Relaxed point defects in Ca2ZnN2 (I4/mmm)

Each is one defect in a periodic cell, named by the atoms that it adds and removes. Nearby atoms may have rearranged, and its site needn't be the most stable one. Unless it was free, the lattice is the bulk crystal's, which may come from another functional.

One Zn vacancy (Ca24N24Zn11, net moment 3.1 μB), relaxed in r2SCAN:
59
Lattice="7.1426 -7.1426 0 -1.7856 -8.9282 -6.2517 3.5713 17.8564 0" pbc="T T T"
N 8.927 1.788 -5.475
N 5.356 5.359 -4.452
N 5.353 -12.525 -4.438
N 1.757 -8.929 -4.438
N 5.351 -8.931 -4.431
Ca 7.141 -7.141 -4.416
N 1.779 -5.36 -4.44
N 5.359 -5.359 -4.435
N 1.781 -1.78 -4.435
N 5.361 -1.779 -4.44
N 1.789 1.792 -4.431
N 5.383 1.79 -4.438
N 1.787 5.386 -4.438
Ca 0.028 -7.111 -4.253
Ca 3.57 -3.569 -4.264
Ca 7.112 -0.028 -4.253
Ca 3.565 -10.717 -4.243
Ca 3.583 -7.147 -4.227
Ca -0.007 -3.556 -4.227
Ca 7.147 -3.583 -4.227
Ca 3.557 0.008 -4.227
N 8.927 1.788 -4.222
Ca 3.575 3.578 -4.243
Ca 7.119 3.596 -4.24
Ca 3.593 7.122 -4.24
Ca 5.291 -5.29 -2.053
Ca 1.849 -1.848 -2.053
Ca 5.359 -1.78 -2.051
Ca 5.374 1.788 -2.057
Ca 8.927 5.341 -2.057
Ca 1.785 5.377 -2.057
Ca 5.337 8.93 -2.057
Ca 5.352 12.498 -2.051
Ca 1.856 1.859 -2.038
Ca 5.356 5.359 -2.04
Ca 8.856 8.859 -2.038
Ca 8.927 1.788 -1.914
N 3.57 -3.569 -1.848
N 7.136 -3.635 -1.836
N 3.505 -0.003 -1.836
N 7.117 -0.022 -1.838
N 3.565 3.568 -1.843
N 7.135 3.58 -1.843
N 3.577 7.138 -1.843
N 7.147 7.15 -1.843
N 3.595 10.74 -1.838
N 7.207 10.721 -1.836
N 3.575 14.353 -1.836
Zn 3.57 -3.569 -0.02
Zn 7.138 -3.602 -0.01
Zn 3.537 -0.002 -0.01
Zn 7.119 -0.021 -0.011
Zn 3.587 3.59 -0.014
Zn 7.121 3.594 -0.015
Zn 3.591 7.124 -0.015
Zn 7.124 7.127 -0.014
Zn 3.593 10.738 -0.011
Zn 7.174 10.719 -0.01
Zn 3.574 14.32 -0.01
